Relaxed structures: P4mm BaTiO3(100) on R-3m NaInS2(10-14)

2 cells of BaTiO3(100) on 1 of NaInS2(10-14), with [010] along [1-210]; the film is strained by −2.1% and −4.2% in the plane and +5.7% along its normal. The learned potential PET-MAD placed the film on the substrate, for up to three pairs of terminations. DFT then relaxed up to 6 Å on each side of the interface, with the rest of the substrate held and the rest of the film rigid, and the same atoms of each slab alone.

The interface (10 Ba, 7 In, 7 Na, 30 O, 14 S and 10 Ti atoms), relaxed in r2SCAN+rVV10:
78
Lattice="3.8076 0 0 0 7.9018 0 0 0 51.2" pbc="T T F"
S 1.908 6.941 6.626
Na 0.003 4.764 6.786
S 1.902 2.556 6.925
In 0.003 0.693 7.062
Na 1.904 6.601 9.535
S 0 0.837 9.597
In 1.904 2.686 9.574
S 0 4.488 9.666
S 1.904 2.686 12.233
Na 0 0.563 12.332
In 0 4.514 12.332
S 1.904 6.342 12.431
S 0 4.521 14.973
Na 1.904 2.398 15.072
In 1.904 6.348 15.072
S 0 0.275 15.171
S 1.904 6.355 17.713
In 0 0.281 17.812
Na 0 4.232 17.812
S 1.904 2.109 17.911
S 0.001 0.275 20.45
In 1.905 2.064 20.567
S 0.001 3.896 20.601
Na 1.904 6.08 20.631
S 1.905 2.139 23.234
In 0.002 3.938 23.213
S 1.906 5.662 23.388
Na 0.003 7.821 24.358
O 0.003 1.908 25.856
O 0.002 5.907 25.911
O 1.906 7.867 25.883
O 1.906 3.881 26.008
Ti 1.907 1.841 26.078
Ti 1.907 5.729 26.053
O 1.907 1.859 27.933
O 1.907 5.834 27.947
Ba 0.003 3.832 28.041
Ba 0.003 7.767 28.028
O 0.003 1.895 30.026
O 0.003 5.847 30.034
O 1.907 3.866 30.079
O 1.907 7.82 30.081
Ti 1.907 1.81 30.174
Ti 1.907 5.764 30.163
O 1.907 1.861 32.038
O 1.907 5.812 32.038
Ba 0.003 3.813 32.228
Ba 0.003 7.763 32.228
O 0.003 1.91 34.187
O 1.907 3.888 34.238
O 0.003 5.861 34.187
O 1.907 7.839 34.238
Ti 1.907 1.783 34.41
Ti 1.907 5.734 34.41
O 1.907 1.861 36.24
O 1.907 5.812 36.24
Ba 0.003 3.813 36.43
Ba 0.003 7.763 36.43
O 0.003 1.91 38.389
O 1.907 3.888 38.44
O 0.003 5.861 38.389
O 1.907 7.839 38.44
Ti 1.907 1.783 38.612
Ti 1.907 5.734 38.612
O 1.907 1.845 40.491
Ba 0.002 3.802 40.535
O 1.907 5.796 40.491
Ba 0.002 7.753 40.535
O 0.004 1.84 42.582
O 1.908 3.815 42.629
O 0.004 5.791 42.582
O 1.908 7.766 42.629
Ti 1.901 1.833 42.677
Ti 1.901 5.784 42.677
O 1.905 1.837 44.567
Ba 0.001 3.811 44.581
O 1.905 5.788 44.567
Ba 0.001 7.762 44.581

The strained slab of P4mm BaTiO3(100) alone (10 Ba, 30 O and 10 Ti atoms), relaxed in r2SCAN+rVV10:
50
Lattice="3.8076 0 0 0 7.9018 0 0 0 32" pbc="T T F"
O 0.003 1.79 6.608
O 0.003 5.741 6.608
O 1.907 3.765 6.718
O 1.907 7.716 6.718
Ti 1.906 1.875 6.845
Ti 1.906 5.826 6.845
O 1.907 1.834 8.684
O 1.907 5.785 8.684
Ba 0.003 3.825 8.772
Ba 0.003 7.776 8.772
O 0.003 1.815 10.783
O 1.907 3.793 10.841
O 0.003 5.766 10.783
O 1.907 7.744 10.841
Ti 1.906 1.883 10.941
Ti 1.906 5.834 10.94
O 1.906 1.86 12.8
O 1.906 5.811 12.8
Ba 0.003 3.812 12.99
Ba 0.003 7.763 12.99
O 0.002 1.909 14.949
O 0.002 5.86 14.949
O 1.907 3.887 15
O 1.907 7.838 15
Ti 1.907 1.783 15.172
Ti 1.907 5.734 15.172
O 1.906 1.86 17.003
O 1.906 5.811 17.003
Ba 0.003 3.812 17.192
Ba 0.003 7.763 17.192
O 0.002 1.909 19.151
O 1.907 3.887 19.202
O 0.002 5.86 19.151
O 1.907 7.838 19.202
Ti 1.907 1.783 19.374
Ti 1.907 5.734 19.374
O 1.907 1.844 21.253
Ba 0.002 3.802 21.297
O 1.907 5.795 21.253
Ba 0.002 7.753 21.297
O 0.004 1.839 23.344
O 0.004 5.79 23.344
Ti 1.901 1.832 23.439
O 1.908 3.815 23.391
Ti 1.901 5.783 23.439
O 1.908 7.766 23.391
O 1.905 1.836 25.329
Ba 0.001 3.811 25.343
O 1.905 5.787 25.329
Ba 0.001 7.762 25.343

The interface (10 Ba, 7 In, 7 Na, 30 O, 14 S and 10 Ti atoms), relaxed in r2SCAN+rVV10:
78
Lattice="3.8076 0 0 0 7.9018 0 0 0 51.84" pbc="T T F"
S 1.908 6.941 6.721
Na 0.003 4.764 6.881
S 1.902 2.556 7.02
In 0.003 0.693 7.157
Na 1.904 6.601 9.63
S 0 0.837 9.692
In 1.904 2.686 9.669
S 0 4.488 9.761
S 1.904 2.686 12.328
Na 0 0.563 12.427
In 0 4.514 12.427
S 1.904 6.342 12.526
S 0 4.521 15.068
Na 1.904 2.398 15.167
In 1.904 6.348 15.167
S 0 0.275 15.266
S 1.904 6.355 17.808
In 0 0.281 17.907
Na 0 4.232 17.907
S 1.904 2.109 18.006
S 3.807 0.276 20.532
Na 1.903 6.024 20.626
In 1.902 2.117 20.691
S 3.806 3.892 20.762
S 1.901 2.063 23.303
S 1.9 5.723 23.336
Na 3.804 7.829 23.413
In 3.804 3.946 23.657
O 3.803 3.884 25.76
Ba 1.899 1.971 26.452
Ba 1.899 5.83 26.458
O 3.803 7.855 26.548
O 1.899 3.909 28.358
Ti 3.804 7.842 28.428
O 3.803 1.987 28.456
O 3.803 5.834 28.459
O 1.899 7.867 28.522
Ti 3.803 3.894 28.726
O 3.803 3.907 30.516
O 3.803 7.858 30.543
Ba 1.899 1.84 30.606
Ba 1.899 5.954 30.609
O 1.899 0 32.588
O 3.803 1.978 32.639
O 1.899 3.951 32.588
O 3.803 5.929 32.639
Ti 3.803 3.824 32.811
Ti 3.803 7.775 32.811
O 3.803 3.902 34.641
O 3.803 7.853 34.641
Ba 1.899 1.903 34.831
Ba 1.899 5.854 34.831
O 1.899 0 36.79
O 3.803 1.978 36.841
O 1.899 3.951 36.79
O 3.803 5.929 36.841
Ti 3.803 3.824 37.013
Ti 3.803 7.775 37.013
O 3.803 3.902 38.843
O 3.803 7.853 38.843
Ba 1.899 1.903 39.033
Ba 1.899 5.854 39.033
O 3.804 1.926 41.002
O 1.9 3.901 40.972
O 3.804 5.877 41.002
O 1.9 7.851 40.972
Ti 3.802 3.875 41.071
Ti 3.802 7.826 41.071
O 3.803 3.896 43.032
O 3.803 7.847 43.032
Ba 1.898 1.901 43.101
Ba 1.898 5.851 43.101
Ti 3.796 3.803 44.977
Ti 3.796 7.754 44.977
O 1.907 0.024 45.122
O 0.001 2.012 45.062
O 1.907 3.975 45.122
O 0.001 5.963 45.062

The strained slab of P4mm BaTiO3(100) alone (10 Ba, 30 O and 10 Ti atoms), relaxed in r2SCAN+rVV10:
50
Lattice="3.8076 0 0 0 7.9018 0 0 0 32" pbc="T T F"
Ba 1.898 1.926 6.714
O 3.801 3.924 6.703
Ba 1.897 5.877 6.714
O 3.802 7.875 6.702
O 3.801 1.958 8.663
O 1.897 3.943 8.667
Ti 3.802 3.884 8.701
O 3.801 5.909 8.663
Ti 3.8 7.835 8.702
O 1.898 7.894 8.667
O 3.801 3.921 10.687
O 3.801 7.872 10.687
Ba 1.898 1.928 10.777
Ba 1.897 5.878 10.777
O 1.897 0.011 12.741
O 1.897 3.962 12.741
O 3.801 1.989 12.792
O 3.801 5.94 12.792
Ti 3.801 3.836 12.964
Ti 3.801 7.787 12.964
O 3.801 3.913 14.794
O 3.801 7.864 14.794
Ba 1.898 1.914 14.984
Ba 1.898 5.865 14.984
O 1.897 0.011 16.943
O 1.897 3.962 16.943
O 3.801 1.989 16.994
O 3.801 5.94 16.994
Ti 3.801 3.836 17.166
Ti 3.801 7.787 17.166
O 3.801 3.913 18.996
O 3.801 7.864 18.996
Ba 1.898 1.914 19.186
Ba 1.898 5.865 19.186
O 1.898 3.912 21.125
O 1.898 7.862 21.125
O 3.803 1.937 21.155
Ti 3.8 3.886 21.224
O 3.803 5.888 21.155
Ti 3.8 7.837 21.224
O 3.801 3.907 23.186
O 3.801 7.858 23.186
Ba 1.896 1.912 23.254
Ba 1.896 5.863 23.254
Ti 3.795 3.814 25.13
Ti 3.795 7.765 25.13
O 0 2.023 25.215
O 0 5.974 25.215
O 1.905 0.035 25.275
O 1.905 3.986 25.275
